Relaxed structures from a DFT study of these cases:
- bulk polar (Pca21) Hf0.5Zr0.5O2; ordered alloy, stress-free
- bulk fcc Pt; stress-free
- a shorted capacitor of polar (Pca21) Hf0.5Zr0.5O2 (001) between Pt(110) electrodes; 8 cation planes thick, ordered alloy, fcc Pt strained to fit the film, abrupt single-domain model

They can include metastable forms, forms that only their symmetry keeps from distorting, and reference structures, such as a clean host or a free molecule. Many lattices were held, and may come from another functional. Learned potentials proposed many of the starting structures, and made any amorphous part.

A periodic stack of film and electrode (24 Hf, 96 O, 56 Pt and 24 Zr atoms), relaxed in r2SCAN+rVV10 with its third lattice vector free:
200
Lattice="5.2453 0 0 0.0046 15.1053 0 -2.2422 7.4347 31.8146" pbc="T T T"
Hf 5.005 4.801 0.029
O 3.288 0.868 0.605
O 0.646 1.549 0.639
O 3.26 5.909 0.58
O 0.625 6.586 0.585
O 3.286 10.938 0.588
O 0.66 11.623 0.594
O 1.299 8.988 1.243
O 3.959 13.574 1.187
O 1.311 14.021 1.198
O 3.937 3.5 1.255
O 1.302 3.921 1.254
O 3.948 8.574 1.251
Hf 0.119 2.546 2.507
Zr 2.733 4.93 2.491
Hf 0.114 7.576 2.48
Zr 2.746 9.968 2.505
Hf 0.115 12.623 2.466
Zr 2.737 15.005 2.475
O 4.519 5.87 3.147
O 1.886 6.65 3.123
O 1.882 11.685 3.122
O 4.508 0.842 3.16
O 1.879 1.596 3.159
O 4.518 10.925 3.16
O 3.82 8.559 3.743
O 1.173 8.976 3.738
O 3.811 13.598 3.715
O 1.164 14.008 3.724
O 3.813 3.525 3.75
O 1.172 3.942 3.754
Zr 2.396 2.564 5.037
Hf -0.23 4.882 5.025
Zr 2.399 7.593 5.025
Hf -0.219 9.918 5.016
Zr 2.402 12.633 5.011
Hf -0.222 14.959 5.008
O 3.241 5.846 5.642
O 3.249 10.891 5.641
O 0.615 1.575 5.683
O 0.612 6.616 5.66
O 0.627 11.644 5.675
O 3.252 15.925 5.653
O 3.958 3.513 6.281
O 1.311 3.938 6.283
O 3.965 8.552 6.269
O 1.319 8.971 6.261
O 3.968 13.586 6.256
O 1.323 14.006 6.262
Hf 0.119 7.587 7.535
Zr 2.74 9.934 7.541
Hf 0.12 12.636 7.527
Zr 2.741 14.984 7.54
Hf 0.117 2.571 7.552
Zr 2.743 4.901 7.561
O 1.908 6.654 8.138
O 4.534 5.857 8.174
O 4.524 10.916 8.187
O 1.888 11.672 8.184
O 4.527 15.943 8.195
O 1.897 16.716 8.174
O 3.829 3.509 8.808
O 1.178 3.945 8.815
O 3.824 8.552 8.79
O 1.186 8.975 8.775
O 3.82 13.591 8.785
O 1.176 14.007 8.798
Hf -0.208 9.908 10.034
Zr 2.385 2.577 10.087
Hf -0.241 4.889 10.088
Zr 2.403 7.56 10.067
Zr 2.405 12.634 10.061
Hf -0.224 14.971 10.054
O 3.201 5.795 10.614
O 0.573 6.662 10.621
O 3.264 10.888 10.666
O 0.629 11.633 10.749
O 3.23 15.906 10.673
O 0.608 16.697 10.704
O 3.923 3.491 11.342
O 1.297 3.953 11.35
O 3.98 8.557 11.316
O 1.309 8.98 11.291
O 3.973 13.579 11.317
O 1.319 14.009 11.33
Zr 2.743 9.937 12.511
Zr 2.757 4.899 12.646
Hf 0.145 7.551 12.562
Hf 0.143 12.641 12.57
Zr 2.746 15.016 12.565
Hf 0.121 17.697 12.592
O 2.01 6.769 12.946
O -0.608 5.736 12.976
O 1.961 11.723 13.17
O -0.683 15.899 13.161
O 1.912 16.747 13.168
O -0.751 10.935 13.292
O 3.827 8.569 13.826
O 1.254 9.036 13.809
O 3.868 13.581 13.843
O 3.872 3.437 13.884
O 1.182 3.947 13.877
O 1.208 14.037 13.886
Zr 2.387 7.508 15.021
Hf -0.201 9.828 14.995
Zr 2.419 12.715 15.046
Hf -0.268 4.93 15.071
O 3.031 5.598 15.066
O 0.41 6.896 15.124
Hf -0.274 15.052 15.06
Zr 2.342 17.694 15.139
O 0.77 11.576 15.474
O 3.095 15.839 15.524
O 0.467 16.797 15.602
O 3.617 11.14 16.177
O 1.215 4.016 16.416
O 3.933 8.594 16.372
O 1.301 9.101 16.38
O 3.832 13.71 16.401
O 3.839 18.546 16.437
O 1.168 13.93 16.455
Hf -0.108 12.364 17.135
O -0.607 5.723 17.169
O 2.074 6.807 17.154
Hf 0.191 7.504 17.354
Zr 2.759 4.97 17.459
Zr 2.627 15.116 17.555
Hf 0.097 17.736 17.629
Zr 2.777 9.779 17.69
O 1.91 16.922 17.734
O 1.585 11.434 18.001
O -0.777 15.941 17.986
Pt 0.02 10.359 19.17
Pt 1.486 12.887 19.541
Pt -1.186 12.62 19.647
Pt -1.067 8.056 19.685
Pt 1.556 8.264 19.738
Pt -1.092 19.212 19.767
Pt 1.523 19.316 19.8
Pt -1.032 15.288 19.997
Pt 1.576 15.458 20.201
Pt 3.257 10.268 20.808
Pt 2.821 6.258 21.02
Pt 0.204 6.211 21.054
Pt 0.213 17.441 21.324
Pt 2.843 17.48 21.346
O 1.472 10.267 21.736
Pt 0.207 13.693 21.815
Pt 2.813 13.74 21.814
Pt -1.291 8.203 22.57
Pt 1.314 8.331 22.641
Pt -1.116 19.511 22.682
Pt 1.509 19.544 22.697
Pt -1.194 11.695 22.964
Pt 1.431 11.737 23.135
Pt -1.116 15.785 23.117
Pt 1.502 15.794 23.147
Pt 0.172 6.372 24.095
Pt 2.78 6.329 24.185
Pt 0.099 9.843 24.449
Pt 2.748 9.83 24.445
Pt 0.188 17.802 24.423
Pt 2.814 17.814 24.408
Pt 0.154 13.734 24.565
Pt 2.781 13.77 24.584
Pt -1.117 19.69 25.836
Pt -1.179 8.006 25.897
Pt 1.439 8.021 25.944
Pt 1.5 19.684 25.855
Pt -1.189 11.675 26.012
Pt -1.152 15.89 25.979
Pt 1.469 15.939 25.995
Pt 1.442 11.659 26.058
Pt 0.14 13.788 27.311
Pt 2.756 13.813 27.314
Pt 0.148 17.93 27.535
Pt 0.157 21.365 27.491
Pt 2.779 21.38 27.488
Pt 0.125 9.751 27.65
Pt 2.776 17.917 27.576
Pt 2.746 9.742 27.675
Pt -1.153 15.781 28.646
Pt 1.465 15.796 28.63
Pt -1.182 11.907 28.729
Pt 1.433 11.951 28.783
Pt -1.15 19.627 29.139
Pt -1.156 7.965 29.23
Pt 1.457 7.96 29.212
Pt 1.497 19.632 29.21
O -1.199 21.291 30.46
O 1.415 21.334 30.461
O 1.452 11.147 30.608
O -1.171 11.274 30.614
O 1.503 16.091 30.609
O -1.136 16.315 30.584
Zr 0.146 10.064 31.757
Zr 0.151 15.132 31.801
Hf 2.782 17.28 31.787
Zr 0.154 20.102 31.775
Hf 2.784 22.37 31.797
